Relaxed point defects in SiO2 (P41212)

Each is one defect in a periodic cell, named by the atoms that it adds and removes. Nearby atoms may have rearranged, and its site needn't be the most stable one. Unless it was free, the lattice is the bulk crystal's, which may come from another functional.

One interstitial Mg atom (MgO32Si16, charge +2), relaxed in r2SCAN:
49
Lattice="4.984 4.984 -6.9257 4.984 -4.984 -6.9257 -4.984 4.984 -6.9257" pbc="T T T"
O 5.385 3.494 -17.8
Si 3.913 3.912 -17.331
O 3.803 5.496 -17.047
O 3.641 3.162 -15.855
Si 8.335 1.401 -15.522
Si 3.648 1.562 -15.397
O 2.086 6.528 -15.306
O 2.177 1.095 -15.002
O 6.95 1.046 -14.782
Si 1.135 5.948 -14.134
O 4.555 1.778 -14.019
Si 1.025 0.946 -13.863
Mg 3.986 3.927 -13.853
O 1.788 4.477 -13.668
Si 6.008 1.126 -13.497
O 5.8 -0.338 -12.897
O 1.125 6.851 -12.817
O 1.335 2.053 -12.713
O 6.572 2.112 -12.348
Si 1.654 3.555 -12.293
Si 1.379 8.299 -12.157
O 3.249 3.652 -11.832
O 7.799 -1.505 -11.49
O 0.678 4.109 -11.172
O 5.57 3.895 -10.655
O 5.327 -1.518 -10.6
Si 3.753 -1.209 -10.37
Si 3.987 3.945 -10.354
Si -0.726 4.202 -10.385
O 3.528 0.372 -10.112
O 3.53 5.403 -9.874
O -0.7 5.607 -9.586
O 3.608 2.841 -9.257
O -0.867 2.996 -9.311
O 3.263 -2.048 -9.08
Si -1.376 1.534 -8.898
Si 3.486 1.299 -8.802
O 2.054 1.137 -8.074
O 4.627 0.813 -7.764
O 4.571 -3.768 -7.57
O -0.531 0.878 -7.619
Si 0.974 0.981 -6.937
O 0.951 -0.531 -6.264
O -3.914 4.458 -6.319
O 1.026 2.053 -5.783
Si 1.596 -1.334 -4.954
Si 1.26 3.44 -4.995
O -2.064 3.367 -4.765
O 3.06 -0.82 -4.551

One interstitial Mg atom (MgO32Si16), relaxed in r2SCAN:
49
Lattice="4.984 4.984 -6.9257 4.984 -4.984 -6.9257 -4.984 4.984 -6.9257" pbc="T T T"
O 5.584 4.066 -17.735
Si 4.01 4.061 -17.401
O 3.579 2.71 -16.641
O 3.716 5.368 -16.522
O 7.067 1.42 -15.383
Si 3.415 6.375 -15.306
O 1.946 1.251 -15.169
O 4.545 0.878 -14.937
O 2.012 5.981 -14.625
Si 5.998 0.962 -14.264
Si 1.014 0.97 -13.875
Mg 3.657 3.57 -13.812
Si 0.936 5.971 -13.428
O 5.989 2.014 -13.043
O 0.837 4.517 -12.753
O 1.306 1.928 -12.604
Si 6.425 3.359 -12.275
O 1.369 7.04 -12.301
O 8.15 -0.86 -11.851
Si 1.299 3.318 -11.783
O 3.096 -1.049 -11.553
O 2.774 3.566 -11.189
O 5.653 -0.891 -11.077
O 5.415 3.615 -11.047
O 0.274 3.263 -10.541
Si 4.197 -0.814 -10.395
Si -1.296 3.598 -10.353
Si 4.047 3.964 -10.283
O -1.617 5.174 -10.221
O 4.045 5.544 -9.975
O 4.061 0.642 -9.717
O 4.019 -1.92 -9.231
O -1.771 2.871 -8.995
Si -1.625 6.26 -9.029
O 3.97 3.132 -8.905
Si 3.662 -3.42 -8.769
Si 3.658 1.603 -8.484
O 2.086 1.422 -8.17
O 4.47 -3.792 -7.421
O -0.369 1.413 -7.289
O 4.47 1.298 -7.125
Si 1.173 1.145 -6.868
O 1.332 4.487 -6.74
O 1.45 -0.369 -6.366
O -3.729 4.438 -6.449
O 1.561 2.131 -5.652
Si 1.665 3.715 -5.363
Si -3.401 3.631 -5.088
O 2.912 -1.899 -4.75

One interstitial P atom (O32PSi16, charge -1), loosely relaxed in r2SCAN:
49
Lattice="4.984 4.984 -6.9257 4.984 -4.984 -6.9257 -4.984 4.984 -6.9257" pbc="T T T"
O 5.346 3.361 -18.19
Si 3.957 3.911 -17.607
O 4.17 5.438 -17.121
O 3.516 3.012 -16.351
O 2.119 6.084 -15.64
Si 3.216 1.666 -15.521
Si 8.369 1.562 -15.41
O 6.841 1.485 -14.9
O 1.744 1.801 -14.9
O 4.297 1.508 -14.334
Si 1.231 5.802 -14.32
Si 5.765 1.168 -13.746
Si 0.852 1.271 -13.67
O 1.797 4.454 -13.651
O 1.204 -0.273 -13.349
O 1.355 7.073 -13.34
O 6.072 1.973 -12.387
O 1.179 2.191 -12.388
Si 1.461 8.39 -12.439
Si 1.789 3.694 -12.216
O 7.833 -1.12 -11.851
Si 6.313 3.476 -11.796
O 3.309 3.585 -11.661
O 5.397 -1.353 -10.93
P 0.991 4.874 -10.563
Si 3.854 -1.129 -10.517
O 5.429 3.794 -10.518
O 3.601 0.429 -10.171
Si -1.095 4.093 -10.236
Si 3.751 3.899 -10.072
O 1.948 3.944 -9.6
O -1.831 5.371 -9.556
O 3.895 5.462 -9.541
O 3.535 -1.974 -9.188
O -0.986 2.897 -9.153
Si -1.276 1.341 -8.924
O 3.897 2.731 -8.908
Si 3.546 1.19 -8.736
O 2.098 0.888 -8.101
O 4.672 0.55 -7.755
O -0.481 0.909 -7.591
O 4.287 -3.533 -7.138
Si 0.993 0.838 -6.937
O 0.811 4.576 -6.453
O 1.074 -0.537 -6.141
O 1.236 2.054 -5.917
Si 1.322 3.542 -5.335
O -2.051 3.444 -4.855
O 2.927 -1.374 -4.523

One interstitial P atom (O32PSi16, charge -3), loosely relaxed in r2SCAN:
49
Lattice="4.984 4.984 -6.9257 4.984 -4.984 -6.9257 -4.984 4.984 -6.9257" pbc="T T T"
O 5.574 3.709 -17.651
Si 4.002 3.873 -17.262
O 3.762 5.437 -16.887
O 3.664 2.964 -16.023
Si 3.528 1.414 -15.372
O 6.98 1.375 -15.193
O 2.044 6.291 -15.069
O 1.884 1.3 -14.943
Si 5.859 0.98 -13.939
Si 0.985 1.021 -13.667
Si 1.189 5.989 -13.744
O 1.491 4.486 -13.273
P 4.144 2.06 -13.158
O 1.329 -0.463 -13.102
O 6.854 1.928 -12.802
Si 6.1 3.374 -12.545
O 1.558 6.982 -12.528
O 1.016 2.056 -12.41
Si 1.297 3.573 -11.938
O 8.131 -1.464 -11.669
O 3.122 -1.334 -11.334
O 5.325 3.836 -11.118
O 0.055 4.159 -11.129
O 2.578 3.689 -10.98
O 5.682 -1.183 -10.849
Si -1.522 4.285 -10.696
Si 3.996 4.006 -10.28
Si 4.223 -1.015 -10.202
O -1.825 5.685 -10.001
O 3.954 5.542 -9.794
O 4.069 0.496 -9.666
O -1.761 3.02 -9.662
O 4.089 3.034 -8.971
O 4.015 -1.991 -8.937
Si -1.547 1.636 -8.913
Si 3.552 -3.508 -8.514
Si 3.724 1.545 -8.496
O -0.208 5.317 -8.246
O 2.165 1.458 -8.142
O -0.387 1.689 -7.788
O 4.43 -3.988 -7.245
O 4.609 1.197 -7.183
Si 0.971 1.133 -7.085
O 0.878 -0.429 -6.821
O 1.39 4.452 -6.464
O 1.222 1.972 -5.725
Si 1.602 3.476 -5.242
O 2.592 -0.864 -5.095
Si -3.347 3.493 -4.994

One interstitial Na atom (NaO32Si16, charge -1), relaxed in r2SCAN:
49
Lattice="4.984 4.984 -6.9257 4.984 -4.984 -6.9257 -4.984 4.984 -6.9257" pbc="T T T"
O 5.483 3.81 -17.806
Si 3.935 4.01 -17.394
O 3.689 5.542 -16.931
O 3.589 3.065 -16.098
Si 3.409 1.503 -15.637
Si 8.439 1.467 -15.585
Si 3.428 6.492 -15.646
O 6.888 1.274 -15.157
O 1.888 1.319 -15.124
O 1.91 6.31 -15.121
O 4.394 1.339 -14.34
Si 5.929 1 -13.887
Na 3.826 3.807 -13.851
Si 0.941 0.977 -13.846
Si 0.994 5.938 -13.834
O 1.386 4.424 -13.357
O 1.281 1.931 -12.574
O 6.293 1.937 -12.616
O 1.271 6.921 -12.585
Si 1.528 3.44 -12.055
Si 6.521 3.444 -12.079
Si 1.481 8.457 -12.127
O 3.014 -1.317 -11.656
O 7.983 -1.328 -11.737
O 3.104 3.566 -11.612
O 5.518 -1.19 -10.867
O 5.593 3.711 -10.775
O 0.588 3.833 -10.813
Si 3.982 -1.014 -10.397
Si -0.971 3.999 -10.4
Si 4.051 3.92 -10.316
O -1.215 5.534 -9.951
O 3.791 0.513 -9.911
O 3.817 5.458 -9.887
O 3.666 -1.994 -9.153
O -1.3 3.045 -9.132
O 3.711 2.975 -9.051
Si 3.49 1.431 -8.62
O 1.945 1.235 -8.177
O -0.584 1.044 -7.485
O 4.383 -3.808 -7.364
O 4.428 1.037 -7.357
Si 0.957 0.968 -6.94
O -3.813 4.428 -6.47
O 1.073 4.447 -6.486
O 1.068 -0.563 -6.381
O 1.203 1.961 -5.706
Si 1.446 3.489 -5.237
O 3.09 -1.325 -4.765

One interstitial Na atom (NaO80Si40, charge +1), relaxed in r2SCAN:
121
Lattice="4.984 9.968 -6.9257 4.984 9.968 6.9257 9.968 -4.984 -6.9257" pbc="T T T"
O 13.025 3.638 -11.619
Si 14.006 4.01 -10.397
O 13.762 5.527 -9.924
O 13.768 3.039 -9.119
O 8.662 8.003 -9.142
O 13.687 8.013 -9.148
Si 8.462 6.477 -8.653
Si 13.445 6.49 -8.669
O 11.952 1.372 -8.193
O 11.915 6.301 -8.197
O 16.892 11.27 -8.176
O 9.469 1.08 -7.421
O 14.4 6.148 -7.416
O 9.428 6.167 -7.402
O 14.402 11.178 -7.391
Si 11 1 -6.943
Si 10.96 5.975 -6.936
Si 10.944 10.976 -6.915
Si 15.928 10.95 -6.922
O 11.389 -0.516 -6.479
O 11.173 4.451 -6.453
O 6.19 9.443 -6.459
O 16.105 9.412 -6.471
O 11.061 9.448 -6.439
O 6.288 1.936 -5.668
O 11.266 1.959 -5.682
O 6.295 6.944 -5.685
O 11.276 6.952 -5.692
O 11.248 11.936 -5.65
O 16.267 11.894 -5.658
Si 11.494 -1.496 -5.182
Si 6.483 3.465 -5.198
Si 11.475 3.487 -5.197
Si 16.424 8.445 -5.223
Si 6.515 8.468 -5.21
Si 11.455 8.474 -5.202
Si 16.482 13.419 -5.181
Si 11.511 13.436 -5.125
O 12.989 8.705 -4.762
O 8.028 -1.304 -4.716
O 8 3.68 -4.704
O 13.003 3.67 -4.717
O 8.042 8.666 -4.73
O 8.066 13.605 -4.707
O 13.036 13.629 -4.686
O 5.533 -1.222 -3.951
O 10.512 -1.124 -3.982
O 5.561 8.817 -3.959
O 15.479 8.772 -3.958
O 5.501 3.776 -3.947
O 10.501 3.789 -3.948
O 10.518 8.77 -3.922
O 15.527 13.745 -3.921
O 10.531 13.758 -3.884
Si 8.982 -0.97 -3.464
Si 3.968 4.001 -3.523
Si 8.979 4 -3.463
Si 13.962 3.998 -3.46
Si 8.987 8.975 -3.457
Si 13.949 8.988 -3.495
Si 14.011 13.947 -3.426
Si 9 13.951 -3.408
O 3.84 0.517 -3.007
O 8.768 0.547 -2.973
O 3.753 5.523 -3.032
O 8.785 5.526 -2.978
O 13.763 5.523 -2.985
O 8.779 10.505 -2.987
O 13.761 10.514 -3.009
O 8.762 15.479 -2.977
O 13.78 15.473 -2.972
O 3.632 3.047 -2.236
O 8.648 3.042 -2.206
O 13.644 3.025 -2.214
O 8.653 8.016 -2.201
O 13.621 8.021 -2.244
O 8.655 12.982 -2.178
O 13.704 12.978 -2.172
Si 3.473 1.483 -1.793
Si 3.503 6.508 -1.779
Si 8.459 1.517 -1.721
Si 8.488 6.487 -1.72
Si 13.439 6.5 -1.745
Si 8.461 11.446 -1.715
Si 13.471 11.444 -1.725
Si 8.45 16.458 -1.724
O 1.962 1.287 -1.284
O 6.933 11.244 -1.251
O 11.917 16.242 -1.26
O 6.932 1.314 -1.232
O 6.964 6.262 -1.218
O 11.925 6.276 -1.246
O 11.949 11.262 -1.233
O 4.444 1.355 -0.49
O 4.451 6.022 -0.536
O 9.443 6.161 -0.464
O 14.424 6.208 -0.494
O 9.44 11.123 -0.477
O 9.425 16.137 -0.479
Si 0.989 0.989 -0.024
Na 3.879 3.786 -0.004
Si 10.97 5.947 0.011
Si 5.989 5.966 0.014
Si 5.955 10.932 -0.007
Si 10.967 10.933 0.004
Si 10.952 15.933 -0.003
O 6.115 4.431 0.546
O 11.175 4.422 0.495
O 6.162 9.408 0.476
O 11.17 9.405 0.477
O 11.145 14.407 0.483
O 1.339 1.984 1.207
O 6.261 11.898 1.248
O 6.218 6.938 1.264
O 11.298 6.909 1.263
Si 11.49 8.438 1.726
Si 6.476 8.464 1.74
O 8.011 8.632 2.203
O 7.993 13.624 2.166
O 5.526 8.789 2.998
Si 8.993 8.942 3.444
